Relaxed surfaces of Ag6Si6Ge4P12S (I-43m)

Miller indices refer to the conventional cell with roughly a = 10.4 Å. A slab's termination, or an adsorbate's site, needn't be the most stable one. Unless it was free, the lattice is the bulk crystal's, which may come from another functional.

A (211) slab (18 Ag, 12 Ge, 36 P, 3 S and 18 Si atoms), relaxed in r2SCAN with the first 29 atoms held:
87
Lattice="9.0556 0 0 0 14.7877 0 0 0 26.4949" pbc="T T F"
Ge 1.258 4.313 11.469
Ge 1.258 10.475 11.469
Ag 1.448 7.394 11.737
P 3.674 3.772 11.781
P 3.887 7.394 11.76
P 3.674 11.016 11.781
Ag 1.571 0 11.911
Ag 4.466 1.773 12.935
P 6.906 1.792 12.924
Si 4.528 5.545 12.892
Si 4.528 9.242 12.892
Ag 4.466 13.014 12.935
P 6.906 12.995 12.924
P 6.784 5.601 13.01
P 6.784 9.186 13.01
P 0.747 3.772 13.851
P 0.747 11.016 13.851
S 3.019 0 13.959
Ge 8.301 0 13.959
Si 7.546 3.697 13.959
P 0.655 7.394 14.045
Si 7.546 11.091 13.959
Ge 7.295 7.394 14.67
Ag 1.571 1.773 14.983
P 3.766 5.415 15.015
Si 1.509 5.545 15.026
Si 1.509 9.242 15.026
P 3.766 9.373 15.015
Ag 1.571 13.014 14.983
P 0.792 3.479 7.303
P 0.792 11.309 7.303
P 1.086 0 7.359
Ge 7.746 2.592 7.605
Ge 7.746 12.196 7.605
Ag 7.728 0 7.689
P 3.897 5.48 8.349
P 3.897 9.307 8.349
Si 1.581 1.819 8.567
P 3.851 1.817 8.622
Si 1.581 12.969 8.567
P 3.851 12.971 8.622
Ag 1.429 5.335 8.69
Ag 1.429 9.453 8.69
Ag 6.905 7.394 8.921
S 0.248 7.394 9.375
Ge 4.499 7.394 9.477
Si 4.492 3.731 9.647
P 6.807 3.666 9.618
Si 4.492 11.056 9.647
P 6.807 11.122 9.618
P 6.675 0 9.872
Ge 4.237 0 10.261
P 0.806 1.984 10.739
P 0.806 12.804 10.739
Si 7.595 1.879 10.783
Ag 7.975 5.559 10.804
Ag 7.975 9.229 10.804
Si 7.595 12.908 10.783
Ge 4.282 3.089 15.566
Ge 4.282 11.698 15.566
P 6.766 0 15.747
P 6.653 3.636 16.086
P 6.653 11.152 16.086
Ag 4.11 0 16.22
Ag 4.797 7.394 16.282
Si 7.414 1.7 17.05
Si 7.414 13.088 17.05
Ag 7.423 5.843 17.142
Ag 7.423 8.945 17.142
P 0.857 5.477 17.169
P 0.857 9.311 17.169
P 0.617 1.801 17.278
P 0.617 12.986 17.278
P 3.588 3.394 17.914
P 3.588 11.394 17.914
Si 4.197 1.274 18.401
Si 4.197 13.514 18.401
Si 1.366 3.635 18.478
Ag 4.794 5.369 18.478
Ge 0.842 7.394 18.55
Ag 4.794 9.419 18.478
Si 1.366 11.152 18.478
S 6.037 7.394 18.794
Ge 0.769 0 18.906
P 6.394 1.126 19.044
P 6.394 13.662 19.044
P 3.016 0 19.852

A (211) slab (18 Ag, 12 Ge, 36 P, 3 S and 18 Si atoms), relaxed in r2SCAN with the first 36 atoms held:
87
Lattice="9.0556 0 0 0 14.7877 0 0 0 27.649" pbc="T T F"
Ge 1.258 4.313 11.469
Ge 1.258 10.475 11.469
Ag 1.448 7.394 11.737
P 3.674 3.772 11.781
P 3.887 7.394 11.76
P 3.674 11.016 11.781
Ag 1.571 0 11.911
Ag 4.466 1.773 12.935
P 6.906 1.792 12.924
Si 4.528 5.545 12.892
Si 4.528 9.242 12.892
Ag 4.466 13.014 12.935
P 6.906 12.995 12.924
P 6.784 5.601 13.01
P 6.784 9.186 13.01
P 0.747 3.772 13.851
P 0.747 11.016 13.851
S 3.019 0 13.959
Ge 8.301 0 13.959
Si 7.546 3.697 13.959
P 0.655 7.394 14.045
Si 7.546 11.091 13.959
Ge 7.295 7.394 14.67
Ag 1.571 1.773 14.983
P 3.766 5.415 15.015
Si 1.509 5.545 15.026
Si 1.509 9.242 15.026
P 3.766 9.373 15.015
Ag 1.571 13.014 14.983
Ge 4.276 3.081 15.738
Ge 4.276 11.707 15.738
Ag 4.466 0 16.006
P 6.906 0 16.028
P 6.693 3.622 16.05
P 6.693 11.165 16.05
Ag 4.589 7.394 16.18
P 1.158 0 7.354
P 0.794 3.676 7.557
P 0.794 11.112 7.557
Ge 7.774 2.697 7.685
Ge 7.774 12.09 7.685
Ag 7.837 0 7.758
P 3.905 5.433 8.31
P 3.905 9.355 8.31
Si 1.618 1.849 8.59
P 3.885 1.832 8.61
Si 1.618 12.938 8.59
P 3.885 12.955 8.61
Ag 1.51 5.806 8.809
Ag 1.51 8.982 8.809
S 8.66 7.394 8.931
Ge 4.155 7.394 9.432
Si 4.523 3.713 9.68
P 6.833 3.739 9.689
P 6.833 11.049 9.689
Si 4.523 11.075 9.68
P 6.682 0 9.864
Ge 4.245 0 10.254
Si 7.595 1.886 10.79
P 0.812 1.987 10.753
Ag 7.915 5.884 10.798
Ag 7.915 8.903 10.798
P 0.812 12.801 10.753
Si 7.595 12.902 10.79
Ag 7.395 5.828 17.105
Ag 7.395 8.959 17.105
Si 7.533 1.854 17.186
P 0.838 5.482 17.161
P 0.838 9.305 17.161
Si 7.533 12.933 17.186
P 0.72 1.837 17.273
P 0.72 12.95 17.273
P 3.578 3.649 18.1
P 3.578 11.139 18.1
P 3.493 0 18.411
Si 1.317 3.686 18.541
Ag 4.838 5.612 18.515
Ge 0.895 7.394 18.543
Ag 4.838 9.176 18.515
Si 1.317 11.102 18.541
Si 4.683 1.851 18.69
Si 4.683 12.937 18.69
Ge 1.005 0 18.881
S 6.33 7.394 18.935
P 6.742 2.265 19.272
P 6.742 12.523 19.272
Ag 7.366 0 19.798

A (110) slab (12 Ag, 8 Ge, 24 P, 2 S and 12 Si atoms), relaxed in r2SCAN with the first 28 atoms held:
58
Lattice="9.0556 0 0 -3.0185 8.5377 0 0 0 27.4145" pbc="T T F"
P 0.747 1.057 10.841
Si 7.546 1.067 10.972
Ag 4.466 3.245 11.047
P 6.906 3.234 11.028
Ag 1.571 5.293 11.047
Si -1.509 7.47 10.972
P 0.747 7.589 11.028
P 6.693 0.086 12.821
Ge 4.276 0.711 12.821
Ag 1.571 2.221 12.821
Ge -0.755 4.269 12.821
S 3.019 4.269 12.821
P -2.15 6.338 12.821
Ag 4.466 6.316 12.821
Ag 4.466 3.245 14.594
P 6.906 3.234 14.613
Ag 1.571 5.293 14.594
P 0.747 7.589 14.613
Si 7.546 1.067 14.669
Si -1.509 7.47 14.669
P 0.747 1.057 14.8
Ge 4.276 6.048 15.902
P 6.693 6.36 16.443
P 3.766 8.43 16.443
Si 4.528 0 16.518
Si -1.509 4.269 16.518
P 3.674 2.091 16.592
P 0.747 4.161 16.592
P 6.773 3.492 7.101
P 1.034 7.549 7.101
P 3.829 5.415 7.258
Ag 7.798 1.32 7.541
Ag -1.355 7.792 7.541
Si 4.693 3.464 7.78
Si 1.702 5.579 7.78
Ge 1.221 1.726 8.547
P 3.613 2.04 9.055
P 0.719 4.087 9.055
Si 7.496 4.254 9.084
Si 1.512 8.485 9.084
P 6.684 6.367 9.213
P 3.775 8.424 9.213
Ge 4.271 6.041 9.704
Ge 1.272 1.799 17.116
P 3.739 5.288 18.215
Si 4.506 3.151 18.418
P 6.785 3.25 18.368
Si 1.469 5.298 18.418
P 0.803 7.481 18.368
Ag 7.727 0.911 18.586
Ag -1.717 7.589 18.586
Ag 4.788 6.771 19.738
Ge 5.142 0.145 20.045
Ag 1.475 2.087 20.005
Ge -1.578 4.896 20.045
P 3.965 2.18 20.31
P 0.733 4.465 20.31
S 0.057 0.08 20.547

A (110) slab (12 Ag, 8 Ge, 24 P, 2 S and 12 Si atoms), relaxed in r2SCAN with the first 28 atoms held:
58
Lattice="9.0556 0 0 -3.0185 8.5377 0 0 0 27.4145" pbc="T T F"
P 0.747 1.057 10.841
Si 7.546 1.067 10.972
Ag 4.466 3.245 11.047
P 6.906 3.234 11.028
Ag 1.571 5.293 11.047
Si -1.509 7.47 10.972
P 0.747 7.589 11.028
P 6.693 0.086 12.821
Ge 4.276 0.711 12.821
Ag 1.571 2.221 12.821
Ge -0.755 4.269 12.821
S 3.019 4.269 12.821
P -2.15 6.338 12.821
Ag 4.466 6.316 12.821
Ag 4.466 3.245 14.594
P 6.906 3.234 14.613
Ag 1.571 5.293 14.594
P 0.747 7.589 14.613
Si 7.546 1.067 14.669
Si -1.509 7.47 14.669
P 0.747 1.057 14.8
Ge 4.276 6.048 15.902
P 6.693 6.36 16.443
P 3.766 8.43 16.443
Si 4.528 0 16.518
Si -1.509 4.269 16.518
P 3.674 2.091 16.592
P 0.747 4.161 16.592
P 6.778 3.482 7.107
P 1.023 7.551 7.107
P 3.824 5.408 7.251
Ag 7.83 1.31 7.532
Ag -1.375 7.819 7.532
Si 4.689 3.454 7.763
Si 1.694 5.572 7.763
Ge 1.226 1.734 8.55
P 3.614 2.042 9.057
P 0.721 4.088 9.057
Si 7.497 4.253 9.085
Si 1.51 8.486 9.085
P 6.688 6.368 9.206
P 3.774 8.428 9.206
Ge 4.273 6.043 9.7
Ge 1.274 1.801 17.114
P 3.738 5.286 18.215
Si 4.504 3.146 18.419
P 6.78 3.245 18.358
Si 1.465 5.295 18.419
P 0.8 7.474 18.358
Ag 7.736 0.912 18.581
Ag -1.718 7.598 18.581
Ag 4.789 6.772 19.738
Ag 1.49 2.107 20.036
Ge 5.078 0.091 20.112
Ge -1.607 4.818 20.112
P 3.992 2.188 20.325
P 0.732 4.493 20.325
S 0.06 0.084 20.535

A (321) slab (24 Ag, 16 Ge, 48 P, 4 S and 24 Si atoms), relaxed in r2SCAN with the first 50 atoms held:
116
Lattice="9.0556 0 0 -3.0185 22.5886 0 0 0 27.1464" pbc="T T F"
Ag 1.571 4.519 11.449
P 0.747 10.178 11.385
Si 7.546 10.084 11.477
Si 4.528 15.731 11.477
P 6.784 15.654 11.583
Ag 1.571 21.362 11.563
Ge 4.276 3.092 11.943
P 6.693 2.502 12.148
Ag 1.571 8.002 12.119
P -2.15 19.411 12.218
Ag 4.466 19.427 12.233
P 0.655 13.698 12.26
Ag 4.466 6.067 12.789
P 6.906 6.063 12.811
P 3.766 11.571 12.839
P 0.747 17.292 12.755
P 0.869 0.342 12.896
Ag 7.485 0.321 12.903
Si 1.509 11.698 12.875
Ge -1.761 13.58 12.874
Si -1.509 17.345 12.875
Ge 4.276 9.143 13.108
P 6.693 9.616 13.517
Si 7.546 4.034 13.573
Si 1.509 15.328 13.573
P 3.766 15.458 13.587
Ge -0.755 20.975 13.573
S 3.019 20.975 13.573
P 0.747 4.066 13.7
P 3.766 2.11 14.18
Ag 1.571 19.04 14.243
Si 1.509 2.017 14.272
Si 7.546 7.664 14.272
P 0.747 7.587 14.378
Ag 4.589 13.295 14.357
Ge 4.276 17.613 14.738
P 6.693 17.023 14.942
Ag 1.571 22.523 14.914
P 0.869 11.343 15.013
Ag 7.485 11.36 15.027
P 3.674 5.631 15.055
P 3.766 9.225 15.549
P 6.784 3.504 15.634
P -2.15 20.584 15.606
Ag 4.466 20.588 15.584
Si 4.528 3.63 15.669
Ge 1.258 5.513 15.669
Si 1.509 9.277 15.669
Ag -1.571 14.842 15.698
P 0.869 14.863 15.69
P 1.154 22.307 7.156
Ag -1.217 22.38 7.509
Ge 1.661 2.399 7.77
P 3.76 3.326 8.022
P 3.852 20.338 8.027
P -2.297 18.445 8.439
Si 1.72 20.669 8.476
P 6.859 1.341 8.631
Si 4.599 1.391 8.672
P 6.984 4.88 9.05
Si 4.69 18.64 9.133
P 3.766 10.587 9.413
Ag -1.345 16.484 9.518
P -2.371 21.848 9.532
Ge 1.669 11.544 9.557
Ag 4.592 5.049 9.723
P 6.919 8.67 9.815
P 4.098 14.193 9.905
P 0.734 2.824 9.977
Ge 4.253 21.952 10.017
Si 7.507 2.929 10.071
Ag 1.676 14.178 10.115
P 0.713 19.555 10.079
Si -1.562 19.796 10.067
Ag 4.505 8.309 10.335
S 2.719 6.538 10.416
Ge 1.192 17.104 10.354
Ge 7.233 6.547 10.556
P 3.574 17.655 10.736
Si 1.557 0.88 10.821
P 3.822 0.97 10.794
Si 4.593 12.145 10.77
P 6.861 12.163 10.869
Ge 7.341 1.095 15.803
P 0.674 1.585 16.308
P 6.754 7.298 16.33
Ag 4.809 11.217 16.352
Si -1.516 18.536 16.385
Si 4.479 7.244 16.455
Ge 2.002 12.874 16.487
P 0.731 18.502 16.466
P 3.613 16.577 16.931
S 6.485 12.801 16.958
Ag 4.856 14.537 16.954
Si -1.515 22.204 17.077
P 0.726 22.125 17.154
Si 1.366 16.437 17.33
Ag 7.682 5.286 17.432
P 3.805 3.168 17.786
Ag 1.324 3.442 17.826
P 0.899 9.187 17.802
Si 4.704 18.231 17.864
P 3.503 20.092 17.943
P 6.633 1.143 18.243
Ge 7.835 8.378 18.242
Ag 1.256 6.773 18.286
P -2.29 17.728 18.357
Ge 1.009 20.015 18.386
P 3.79 6.837 18.516
Si 4.709 21.861 18.508
Ge 5.164 4.975 18.609
Si 4.398 1.111 18.722
Ag 7.83 2.981 19.114
P -2.302 22.161 19.201
Ag -1.659 19.848 19.304
S 0.169 4.87 19.52

A (321) slab (24 Ag, 16 Ge, 48 P, 4 S and 24 Si atoms), relaxed in r2SCAN with the first 50 atoms held:
116
Lattice="9.0556 0 0 -3.0185 22.5886 0 0 0 27.1464" pbc="T T F"
Ag 1.571 4.519 11.449
P 0.747 10.178 11.385
Si 7.546 10.084 11.477
Si 4.528 15.731 11.477
P 6.784 15.654 11.583
Ag 1.571 21.362 11.563
Ge 4.276 3.092 11.943
P 6.693 2.502 12.148
Ag 1.571 8.002 12.119
P -2.15 19.411 12.218
Ag 4.466 19.427 12.233
P 0.655 13.698 12.26
Ag 4.466 6.067 12.789
P 6.906 6.063 12.811
P 3.766 11.571 12.839
P 0.747 17.292 12.755
P 0.869 0.342 12.896
Ag 7.485 0.321 12.903
Si 1.509 11.698 12.875
Ge -1.761 13.58 12.874
Si -1.509 17.345 12.875
Ge 4.276 9.143 13.108
P 6.693 9.616 13.517
Si 7.546 4.034 13.573
Si 1.509 15.328 13.573
P 3.766 15.458 13.587
Ge -0.755 20.975 13.573
S 3.019 20.975 13.573
P 0.747 4.066 13.7
P 3.766 2.11 14.18
Ag 1.571 19.04 14.243
Si 1.509 2.017 14.272
Si 7.546 7.664 14.272
P 0.747 7.587 14.378
Ag 4.589 13.295 14.357
Ge 4.276 17.613 14.738
P 6.693 17.023 14.942
Ag 1.571 22.523 14.914
P 0.869 11.343 15.013
Ag 7.485 11.36 15.027
P 3.674 5.631 15.055
P 3.766 9.225 15.549
P 6.784 3.504 15.634
P -2.15 20.584 15.606
Ag 4.466 20.588 15.584
Si 4.528 3.63 15.669
Ge 1.258 5.513 15.669
Si 1.509 9.277 15.669
Ag -1.571 14.842 15.698
P 0.869 14.863 15.69
P 1.142 22.32 7.145
Ag -1.224 22.392 7.511
Ge 1.659 2.411 7.77
P 3.762 3.337 8.015
P 3.847 20.36 8.046
P -2.31 18.447 8.44
Si 1.711 20.685 8.474
P 6.855 1.341 8.631
Si 4.597 1.395 8.668
P 6.936 4.88 9.054
Si 4.682 18.653 9.144
P 3.773 10.567 9.412
Ag -1.347 16.49 9.519
P -2.372 21.854 9.536
Ge 1.677 11.532 9.553
Ag 4.547 5.074 9.734
P 6.897 8.671 9.819
P 4.099 14.188 9.905
P 0.727 2.831 9.973
Ge 4.256 21.958 10.029
Si 7.498 2.932 10.068
Ag 1.681 14.166 10.117
P 0.709 19.56 10.072
Si -1.566 19.798 10.066
S 2.649 6.555 10.342
Ag 4.486 8.27 10.345
Ge 1.19 17.106 10.355
Ge 7.214 6.549 10.556
P 3.568 17.652 10.739
Si 1.555 0.887 10.823
P 3.822 0.976 10.793
Si 4.593 12.139 10.768
P 6.859 12.163 10.87
Ge 7.349 1.1 15.807
P 0.677 1.589 16.309
P 6.75 7.304 16.325
Ag 4.807 11.218 16.349
Si -1.515 18.537 16.384
Si 4.479 7.237 16.458
Ge 1.977 12.872 16.509
P 0.731 18.503 16.465
P 3.614 16.577 16.929
S 6.481 12.802 16.956
Ag 4.852 14.535 16.953
Si -1.516 22.206 17.075
P 0.727 22.121 17.155
Si 1.366 16.438 17.329
Ag 7.713 5.296 17.406
P 3.813 3.174 17.769
Ag 1.332 3.437 17.837
P 0.901 9.197 17.804
Si 4.707 18.231 17.863
P 3.506 20.089 17.958
P 6.639 1.148 18.24
Ag 1.296 6.8 18.313
Ge 7.845 8.359 18.253
P -2.287 17.727 18.356
Ge 1.012 20.011 18.389
P 3.842 6.864 18.527
Si 4.714 21.862 18.5
Si 4.404 1.124 18.696
Ge 5.153 4.94 18.747
Ag 7.806 3.01 19.108
P -2.299 22.162 19.199
Ag -1.663 19.848 19.302
S 0.171 4.888 19.504

A (110) slab (24 Ag, 16 Ge, 48 P, 4 S and 24 Si atoms), relaxed in r2SCAN with the first 46 atoms held:
116
Lattice="10.4565 0 0 0 14.7877 0 0 0 29.1877" pbc="T T F"
Ge 2.179 0 11.513
Ge 7.407 7.394 11.513
P 6.522 0 12.615
P 1.294 7.394 12.615
Si 5.228 1.848 12.745
Si 0 5.545 12.745
Si 0 9.242 12.745
Si 5.228 12.939 12.745
Ag 0 1.773 12.821
P 6.628 3.622 12.801
P 1.399 3.772 12.801
Ag 5.228 5.621 12.821
Ag 5.228 9.167 12.821
P 1.399 11.016 12.801
P 6.628 11.165 12.801
Ag 0 13.014 12.821
S 0 0 14.594
Ag 2.508 0 14.594
Ag 7.949 0 14.594
P 3.934 1.979 14.594
Ge 8.278 3.081 14.594
Ge 3.05 4.313 14.594
P 9.163 5.415 14.594
Ag 2.721 7.394 14.594
S 5.228 7.394 14.594
Ag 7.736 7.394 14.594
P 9.163 9.373 14.594
Ge 3.05 10.475 14.594
Ge 8.278 11.707 14.594
P 3.934 12.809 14.594
Ag 0 1.773 16.367
Si 5.228 1.848 16.442
P 6.628 3.622 16.386
P 1.399 3.772 16.386
Si 0 5.545 16.442
Ag 5.228 5.621 16.367
Si 0 9.242 16.442
Ag 5.228 9.167 16.367
P 1.399 11.016 16.386
P 6.628 11.165 16.386
Si 5.228 12.939 16.442
Ag 0 13.014 16.367
P 6.522 0 16.573
P 1.294 7.394 16.573
Ge 2.179 0 17.675
Ge 7.407 7.394 17.675
S 10.437 7.394 6.79
P 3.908 5.422 7.254
P 3.908 9.366 7.254
Ag 2.376 7.394 7.595
Ge 3.522 3.202 7.696
Ge 3.522 11.586 7.696
Ag 8.302 7.394 7.782
Ag 0.089 5.838 8.828
Ag 0.089 8.95 8.828
P 6.783 3.877 8.855
P 6.783 10.91 8.855
P 1.384 3.638 9.014
Si 5.223 5.498 9.026
Si 5.223 9.29 9.026
P 1.384 11.15 9.014
P 1.403 0 9.055
Ag 5.367 1.906 9.13
Ag 5.367 12.882 9.13
P 6.457 7.394 9.219
Si 0.281 1.804 9.627
Si 0.281 12.983 9.627
Ge 7.194 0 10.271
Ge 2.244 7.394 10.323
P 8.903 1.752 10.807
Si 7.786 3.756 10.841
Si 7.786 11.032 10.841
P 8.903 13.036 10.807
Si 2.623 3.755 10.918
P 3.865 5.617 10.86
P 9.112 5.596 10.922
P 3.865 9.171 10.86
P 9.112 9.192 10.922
Si 2.623 11.033 10.918
P 3.806 1.799 10.997
P 3.806 12.989 10.997
P 9.034 5.595 18.191
P 9.034 9.193 18.191
P 3.884 1.798 18.266
P 9.093 1.777 18.328
Si 2.558 3.638 18.347
Si 7.851 3.639 18.269
Si 2.558 11.15 18.347
Si 7.851 11.148 18.269
P 3.884 12.99 18.266
P 9.093 13.01 18.328
P 3.674 5.642 18.381
P 3.674 9.146 18.381
Ge 7.473 0 18.865
Ge 1.965 7.394 18.916
Si 5.51 5.589 19.561
Si 5.51 9.198 19.561
P 1.229 0 19.968
Ag 0.139 5.488 20.058
P 6.631 7.394 20.133
Ag 0.139 9.3 20.058
Si 10.451 1.896 20.161
P 6.613 3.756 20.174
P 6.613 11.032 20.174
Si 10.451 12.892 20.161
P 1.554 3.516 20.333
P 1.554 11.271 20.333
Ag 5.317 1.556 20.359
Ag 5.317 13.232 20.359
Ag 3.074 0 21.405
Ge 8.75 4.192 21.492
Ge 8.75 10.596 21.492
Ag 7.604 0 21.592
P 9.136 1.972 21.934
P 9.136 12.816 21.934
S 5.209 0 22.398
